Relaxed structures from a DFT study of gaseous BCl2(Me-amd); name: dichloro(N,N'-dimethylacetamidinato)borane

They can include metastable forms and fragments. An ion may have rearranged or come apart. Learned potentials proposed many of the starting structures.

The neutral form of BCl2(Me-amd) (1 B, 4 C, 2 Cl, 9 H and 2 N atoms, singlet), relaxed in ωB97X-D3(BJ):
18
pbc="F F F"
B 0.281 -1.102 1.14
Cl 1.452 -0.824 2.504
Cl -0.537 -2.727 1.173
C 2.097 -0.815 -0.969
N 0.851 -0.671 -0.265
C -0.072 0.281 -0.301
C -0.338 1.306 -1.35
N -0.702 0.09 0.851
C -2.011 0.498 1.287
H 2.235 -1.864 -1.27
H 2.112 -0.189 -1.874
H 2.942 -0.525 -0.323
H -0.104 2.308 -0.957
H -1.401 1.29 -1.631
H 0.27 1.122 -2.245
H -2.382 1.336 0.679
H -2.724 -0.34 1.214
H -1.969 0.826 2.337

The cation of BCl2(Me-amd) (1 B, 4 C, 2 Cl, 9 H and 2 N atoms, charge +1, doublet), relaxed in ωB97X-D3(BJ):
18
pbc="F F F"
B 0.621 -0.815 1.335
Cl 1.935 -0.096 2.281
Cl -0.038 -2.396 1.787
C -1.552 0.983 1.627
N -0.529 0.259 0.932
C -0.171 0.229 -0.354
C -0.708 0.938 -1.54
N 0.834 -0.653 -0.266
C 1.707 -1.193 -1.265
H -1.067 1.574 2.422
H -2.128 1.631 0.955
H -2.21 0.247 2.119
H -1.141 0.207 -2.242
H 0.104 1.473 -2.055
H -1.485 1.657 -1.253
H 1.491 -0.786 -2.261
H 2.745 -0.97 -0.965
H 1.593 -2.29 -1.257

The anion of BCl2(Me-amd) (1 B, 4 C, 2 Cl, 9 H and 2 N atoms, charge -1, doublet), relaxed in ωB97X-D3(BJ):
18
pbc="F F F"
B -1.118 -0.686 0.676
Cl -1.606 -1.615 2.238
Cl -2.675 -0.62 -0.433
C -1.026 1.967 0.808
N -0.428 0.661 0.85
C 0.5 0.221 -0.13
C 1.926 0.691 -0.18
N 0.137 -1.149 -0.051
C 0.221 -2.032 -1.182
H -0.258 2.756 0.905
H -1.725 2.076 1.654
H -1.595 2.155 -0.127
H 2.47 0.401 0.747
H 2.457 0.25 -1.039
H 1.978 1.788 -0.276
H 1.267 -2.134 -1.527
H -0.131 -3.035 -0.889
H -0.394 -1.695 -2.043

The neutral form of BCl(Me-amd) (1 B, 4 C, 1 Cl, 9 H and 2 N atoms, doublet), relaxed in ωB97X-D3(BJ):
17
pbc="F F F"
B -0.169 0.853 -1.232
Cl -0.204 1.865 -2.66
C -0.621 -1.748 -1.695
N -0.155 -0.567 -1.018
C -0.228 -0.281 0.384
C 0.554 -0.995 1.434
N -0.208 1.125 0.178
C 0.168 2.158 1.104
H -1.695 -1.938 -1.519
H -0.055 -2.638 -1.372
H -0.464 -1.623 -2.776
H 0.342 -2.074 1.406
H 1.644 -0.858 1.285
H 0.294 -0.622 2.436
H 0.147 3.126 0.584
H 1.185 2.008 1.51
H -0.537 2.209 1.949

The cation of BCl(Me-amd) (1 B, 4 C, 1 Cl, 9 H and 2 N atoms, charge +1, singlet), relaxed in ωB97X-D3(BJ):
17
pbc="F F F"
B -0.378 0.943 -1.263
Cl -0.754 1.923 -2.581
C -0.577 -1.807 -1.627
N -0.308 -0.521 -1.006
C 0.055 -0.185 0.247
C 0.421 -1.038 1.391
N 0.029 1.16 0.148
C 0.39 2.206 1.09
H -1.548 -2.21 -1.302
H 0.222 -2.522 -1.387
H -0.599 -1.664 -2.715
H -0.023 -2.038 1.3
H 1.521 -1.141 1.397
H 0.123 -0.564 2.337
H 0.102 3.171 0.655
H 1.474 2.212 1.278
H -0.151 2.075 2.038

The anion of BCl(Me-amd) (1 B, 4 C, 1 Cl, 9 H and 2 N atoms, charge -1, singlet), relaxed in ωB97X-D3(BJ):
17
pbc="F F F"
B 0.188 1.222 -0.498
Cl 0.462 2.865 -1.225
C -2.186 1.107 0.56
N -0.814 0.739 0.385
C -0.361 -0.663 0.037
C 0.272 -1.286 1.276
N 0.727 -0.029 -0.793
C 1.803 -0.672 -1.457
H -2.608 0.665 1.484
H -2.271 2.205 0.648
H -2.828 0.774 -0.282
H 0.789 -2.232 1.026
H 1.014 -0.602 1.764
H -0.504 -1.535 2.022
H 2.39 0.064 -2.033
H 2.498 -1.179 -0.755
H 1.431 -1.445 -2.16
